Relaxed structures: P21 Te2O5(001) on P-3m1 La2O3(0001)

4 cells of Te2O5(001) on 7 of La2O3(0001), with [120] along [5-4-10]; the film is strained by −3.3% and −4.0% in the plane and −0.1% along its normal. The learned potential PET-MAD placed the film on the substrate, for up to three pairs of terminations. DFT then relaxed up to 6 Å on each side of the interface, with the rest of the substrate held and the rest of the film rigid, and the same atoms of each slab alone.

The interface (42 La, 183 O and 48 Te atoms), relaxed in r2SCAN+rVV10:
273
Lattice="-1.9621 10.1951 0 -7.8482 -6.7967 0 0 0 56" pbc="T T F"
O -7.849 -4.535 7.506
O -5.888 -1.136 7.506
O -1.963 -1.136 7.506
O -7.849 2.262 7.506
O -3.925 2.262 7.506
O -5.887 5.66 7.506
O -1.963 5.66 7.506
La -7.851 -2.271 8.134
La -3.927 -2.271 8.134
La -5.889 1.127 8.134
La -1.965 1.127 8.134
La -7.851 4.525 8.134
La -3.927 4.525 8.134
La -1.965 7.924 8.134
O -7.846 -6.79 9.669
O -5.883 -3.392 9.669
O -7.846 0.007 9.669
O -3.921 0.007 9.669
O -5.883 3.405 9.669
O -1.959 3.405 9.669
O -3.921 6.803 9.669
La -7.851 -4.533 11.164
La -5.889 -1.135 11.164
La -1.965 -1.135 11.164
La -7.851 2.263 11.164
La -3.927 2.263 11.164
La -5.889 5.662 11.164
La -1.965 5.662 11.164
O -7.846 -2.265 11.837
O -3.922 -2.265 11.837
O -5.884 1.134 11.837
O -1.96 1.134 11.837
O -7.846 4.532 11.837
O -3.922 4.532 11.837
O -1.96 7.93 11.837
O -7.848 -4.531 13.603
O -5.886 -1.133 13.603
O -1.962 -1.133 13.603
O -7.848 2.266 13.603
O -3.924 2.266 13.603
O -5.886 5.664 13.603
O -1.962 5.664 13.603
La -7.848 -2.266 14.261
La -3.924 -2.266 14.261
La -5.886 1.133 14.261
La -1.962 1.133 14.261
La -7.848 4.531 14.261
La -3.924 4.531 14.261
La -1.962 7.929 14.261
O -5.886 -3.398 15.752
O -7.848 0 15.752
O -3.924 0 15.752
O 0 0 15.752
O -5.886 3.398 15.752
O -1.962 3.398 15.752
O -3.924 6.797 15.752
La -7.848 -4.531 17.242
La -5.886 -1.133 17.242
La -1.962 -1.133 17.242
La -7.848 2.266 17.242
La -3.924 2.266 17.242
La -5.886 5.664 17.242
La -1.962 5.664 17.242
O -7.848 -2.266 17.9
O -3.924 -2.266 17.9
O -5.886 1.133 17.9
O -1.962 1.133 17.9
O -7.848 4.531 17.9
O -3.924 4.531 17.9
O -1.962 7.929 17.9
O -5.859 5.652 19.648
O -7.868 -4.451 19.685
O -1.939 -1.166 19.746
O -5.934 -1.133 19.715
O -7.886 2.245 19.666
O -3.911 2.289 19.732
O -1.96 5.636 20.127
La -3.972 -2.277 20.348
La -5.9 1.156 20.35
La -7.876 4.55 20.346
La -1.92 1.125 20.386
La -4.012 4.502 20.384
La -1.939 7.981 20.425
La -7.755 -2.283 20.532
O -7.713 -6.509 21.933
O -5.726 -3.718 21.925
O -7.423 0.271 21.925
O -6.203 3.406 21.925
O -4.611 7.149 22.066
O -3.983 -0.02 22.204
O -1.942 2.555 22.2
O -3.837 4.584 22.811
O -2.039 7.868 22.926
O -7.848 -2.253 23.105
La -7.882 2.234 23.287
La -5.894 5.635 23.321
La -2.063 -1.23 23.426
La -7.841 -4.593 23.468
La -3.948 2.435 23.532
La -1.975 5.684 23.491
La -5.974 -0.801 23.583
O -5.877 1.393 24.195
O -7.788 4.439 24.637
O -4.128 -1.881 24.776
O -1.255 0.49 24.934
O -8.052 -0.167 25.091
O -1.819 3.026 25.095
O -3.897 7.026 25.055
O -5.244 4.176 25.24
Te -6.741 3.534 26.151
Te -3.362 -2.855 26.301
Te -2.079 1.593 26.319
Te -8.615 -0.953 26.667
O -4.018 -1.126 27.349
O -7.46 4.966 27.326
O -6.882 -1.026 27.484
O -9.032 0.724 27.451
O -0.474 1.603 27.458
O -2.643 3.235 27.53
O -5.307 3.317 27.623
O -3.823 7.548 27.616
O -1.92 -0.192 28.501
O -6.867 1.495 28.529
O -5.614 -2.99 28.562
O -8.328 -2.737 28.581
O -4.166 1.23 28.563
O -9.049 2.992 28.557
O -5.321 5.731 28.584
O -2.662 5.532 28.664
Te -3.697 -0.509 29.113
Te -7.112 5.459 29.144
Te -8.607 1.287 29.233
Te -2.287 3.765 29.241
Te -6.875 -1.779 29.326
Te -0.517 0.822 29.266
Te -5.418 2.491 29.286
Te -3.926 6.776 29.349
O -6.92 -4.887 29.808
O -5.446 -0.69 29.845
O -8.066 -0.392 29.949
O -3.175 -2.101 30.001
O -1.663 2.155 30.018
O -3.991 3.521 30.03
O -6.642 3.827 29.965
O -2.485 7.84 29.967
O -3.278 0.261 30.846
O -4.764 -3.981 30.868
O -8.198 2.035 30.917
O -1.794 4.573 30.9
O -0.605 0.093 31.007
O -5.561 1.738 31.014
O -6.968 -2.456 31.068
O -4.027 6.04 31.077
Te -8.561 -2.981 32.255
Te -2.184 -0.432 32.255
Te -7.089 1.267 32.255
Te -5.618 5.515 32.255
O -8.296 -1.289 33.069
O -1.919 1.259 33.069
O -6.824 2.959 33.069
O -5.352 7.207 33.069
O -5.604 -4.661 33.195
O -4.133 -0.413 33.195
O -9.038 1.286 33.195
O -2.661 3.835 33.195
Te -4.89 -1.936 34.02
Te -3.419 2.312 34.02
Te -8.324 4.012 34.02
Te -1.947 6.56 34.02
O -7.376 -4.934 35.286
O -5.905 -0.686 35.286
O -4.433 3.562 35.286
O -2.962 7.81 35.286
O -3.55 -1.785 35.403
O -8.455 -0.086 35.403
O -2.078 2.463 35.403
O -6.983 4.162 35.403
O -5.348 -3.418 36.135
O -7.781 -2.5 36.148
O -1.404 0.049 36.148
O -3.877 0.829 36.135
O -6.309 1.748 36.148
O -8.782 2.529 36.135
O -2.405 5.077 36.135
O -4.838 5.996 36.148
Te -6.995 -4.056 36.874
Te -5.524 0.192 36.874
Te -4.052 4.44 36.874
Te -2.581 8.688 36.874
Te -3.768 -2.785 37.025
Te -8.674 -1.085 37.025
Te -2.297 1.463 37.025
Te -7.202 3.163 37.025
O -4.661 -1.265 37.789
O -7.107 -0.349 37.753
O -0.73 2.2 37.753
O -3.189 2.983 37.789
O -5.635 3.899 37.753
O -8.094 4.682 37.789
O -1.718 7.231 37.789
O -4.164 8.147 37.753
O -6.615 -3.15 38.52
O -5.144 1.098 38.52
O -3.672 5.346 38.52
O -2.2 9.594 38.52
O -2.514 0.591 38.66
O -7.419 2.29 38.66
O -1.043 4.839 38.66
O -5.948 6.538 38.66
Te -5.545 -4.026 39.876
Te -4.074 0.222 39.876
Te -8.979 1.921 39.876
Te -2.602 4.47 39.876
O -5.28 -2.334 40.689
O -3.808 1.914 40.689
O -8.713 3.613 40.689
O -2.337 6.162 40.689
O -7.494 -4.007 40.815
O -6.022 0.241 40.815
O -4.551 4.489 40.815
O -3.079 8.737 40.815
Te -6.78 -1.281 41.64
Te -0.403 1.268 41.64
Te -5.308 2.967 41.64
Te -3.837 7.215 41.64
O -2.889 -1.731 42.906
O -7.794 -0.032 42.906
O -1.417 2.517 42.906
O -6.322 4.216 42.906
O -6.927 -5.479 43.049
O -5.456 -1.231 43.049
O -3.984 3.017 43.049
O -2.513 7.265 43.049
O -4.821 -3.609 43.824
O -7.285 -2.813 43.812
O -0.908 -0.264 43.812
O -3.349 0.639 43.824
O -5.813 1.435 43.812
O -8.254 2.339 43.824
O -1.878 4.887 43.824
O -4.342 5.683 43.812
Te -2.55 -0.923 44.557
Te -7.455 0.776 44.557
Te -1.078 3.325 44.557
Te -5.983 5.024 44.557
Te -5.71 -2.179 44.704
Te -4.239 2.069 44.704
Te -9.144 3.768 44.704
Te -2.767 6.317 44.704
O -8.072 -4.922 45.48
O -4.141 -1.46 45.453
O -6.6 -0.674 45.48
O -9.046 0.24 45.453
O -2.669 2.788 45.453
O -5.129 3.574 45.48
O -7.575 4.488 45.453
O -3.657 7.822 45.48
O -8.603 -2.513 46.198
O -2.227 0.036 46.198
O -7.132 1.735 46.198
O -5.66 5.983 46.198
O -5.949 -3.046 46.386
O -4.477 1.201 46.386
O -9.382 2.901 46.386
O -3.006 5.449 46.386
Te -7.447 -3.079 47.646
Te -1.07 -0.53 47.646
Te -5.975 1.169 47.646
Te -4.504 5.417 47.646
O -7.398 -1.469 48.446
O -1.021 1.08 48.446
O -5.926 2.78 48.446
O -4.455 7.027 48.446

The strained slab of P21 Te2O5(001) alone (120 O and 48 Te atoms), relaxed in r2SCAN+rVV10:
168
Lattice="-1.9621 10.1951 0 -7.8482 -6.7967 0 0 0 36" pbc="T T F"
O -8.414 -3.422 6.585
O -2.039 -0.873 6.585
O -6.943 0.825 6.586
O -5.474 5.073 6.585
Te -2.975 -2.211 7.316
Te -7.88 -0.513 7.316
Te -1.502 2.036 7.316
Te -6.41 3.735 7.316
O -4.141 -1.318 8.599
O -9.046 0.378 8.6
O -2.668 2.928 8.6
O -7.577 4.628 8.6
O -8.116 -5.09 8.759
O -6.645 -0.842 8.759
O -5.175 3.405 8.759
O -3.703 7.654 8.759
O -6.126 -3.213 9.528
O -8.574 -2.353 9.508
O -2.196 0.194 9.508
O -4.655 1.036 9.528
O -7.101 1.894 9.509
O -9.559 2.735 9.529
O -3.182 5.285 9.529
O -5.63 6.142 9.509
Te -3.814 -0.47 10.257
Te -8.719 1.229 10.257
Te -2.342 3.778 10.258
Te -7.248 5.477 10.257
Te -6.987 -1.772 10.398
Te -0.611 0.777 10.398
Te -5.516 2.476 10.399
Te -4.044 6.725 10.399
O -6.846 -5.345 11.118
O -2.925 -1.917 11.136
O -5.375 -1.095 11.118
O -7.831 -0.22 11.135
O -1.454 2.329 11.136
O -3.902 3.152 11.119
O -6.36 4.029 11.136
O -2.431 7.399 11.119
O -4.915 -3.811 11.9
O -3.442 0.437 11.9
O -8.347 2.137 11.899
O -1.972 4.686 11.9
O -7.233 -2.6 12.059
O -0.857 -0.051 12.059
O -5.762 1.647 12.06
O -4.29 5.897 12.06
Te -2.425 -0.389 13.299
Te -7.33 1.31 13.299
Te -0.954 3.859 13.299
Te -5.859 5.558 13.299
O -3.631 -2.946 14.113
O -8.536 -1.247 14.113
O -2.16 1.302 14.113
O -7.065 3.001 14.113
O -5.845 -4.619 14.239
O -4.374 -0.37 14.239
O -9.279 1.329 14.239
O -2.902 3.877 14.239
Te -5.131 -1.893 15.064
Te -3.659 2.355 15.064
Te -8.565 4.054 15.064
Te -2.188 6.603 15.064
O -7.617 -4.891 16.33
O -6.146 -0.643 16.33
O -4.674 3.605 16.33
O -3.202 7.853 16.33
O -3.79 -1.742 16.447
O -8.695 -0.043 16.447
O -2.319 2.505 16.447
O -7.224 4.205 16.447
O -5.589 -3.376 17.179
O -8.021 -2.457 17.192
O -1.645 0.092 17.192
O -4.117 0.872 17.179
O -6.55 1.791 17.192
O -9.022 2.571 17.179
O -2.646 5.12 17.179
O -5.078 6.039 17.192
Te -7.236 -4.013 17.918
Te -5.764 0.235 17.918
Te -4.293 4.483 17.918
Te -2.821 8.731 17.918
Te -4.009 -2.742 18.069
Te -8.914 -1.043 18.069
Te -2.538 1.506 18.069
Te -7.443 3.205 18.069
O -6.373 -5.47 18.834
O -2.442 -2.005 18.797
O -4.901 -1.222 18.834
O -7.347 -0.306 18.797
O -0.971 2.243 18.797
O -3.43 3.026 18.834
O -5.876 3.942 18.797
O -1.958 7.274 18.834
O -6.856 -3.107 19.564
O -5.384 1.141 19.564
O -3.913 5.388 19.564
O -2.441 9.636 19.564
O -4.227 -3.614 19.705
O -2.755 0.634 19.705
O -7.66 2.333 19.705
O -1.284 4.882 19.705
Te -5.786 -3.983 20.92
Te -4.314 0.265 20.92
Te -9.219 1.964 20.92
Te -2.843 4.513 20.92
O -5.52 -2.291 21.733
O -4.049 1.957 21.733
O -8.954 3.656 21.733
O -2.577 6.205 21.733
O -7.734 -3.964 21.859
O -6.263 0.284 21.859
O -4.791 4.532 21.859
O -3.32 8.78 21.859
Te -7.02 -1.238 22.684
Te -0.644 1.31 22.684
Te -5.549 3.01 22.684
Te -4.077 7.258 22.684
O -3.13 -1.688 23.951
O -8.035 0.011 23.951
O -1.658 2.56 23.951
O -6.563 4.259 23.951
O -7.168 -5.436 24.093
O -5.696 -1.188 24.093
O -4.225 3.06 24.093
O -2.753 7.308 24.093
O -5.061 -3.566 24.868
O -7.526 -2.77 24.856
O -1.149 -0.221 24.856
O -3.59 0.682 24.868
O -6.054 1.478 24.856
O -8.495 2.381 24.868
O -2.118 4.93 24.868
O -4.582 5.726 24.856
Te -2.791 -0.88 25.601
Te -7.696 0.819 25.601
Te -1.319 3.368 25.601
Te -6.224 5.067 25.601
Te -7.422 -6.384 25.748
Te -5.951 -2.136 25.748
Te -4.479 2.111 25.748
Te -3.008 6.359 25.748
O -4.382 -1.417 26.498
O -6.841 -0.631 26.524
O -0.464 1.918 26.524
O -2.91 2.831 26.498
O -5.369 3.617 26.524
O -7.815 4.53 26.498
O -1.439 7.079 26.498
O -3.898 7.865 26.524
O -2.467 0.079 27.242
O -7.372 1.778 27.242
O -0.996 4.327 27.242
O -5.901 6.026 27.242
O -6.189 -3.004 27.43
O -4.718 1.244 27.43
O -9.623 2.943 27.43
O -3.246 5.492 27.43
Te -7.688 -3.036 28.69
Te -1.311 -0.487 28.69
Te -6.216 1.212 28.69
Te -4.744 5.46 28.69
O -7.638 -1.426 29.49
O -1.262 1.123 29.49
O -6.167 2.822 29.49
O -4.695 7.07 29.49
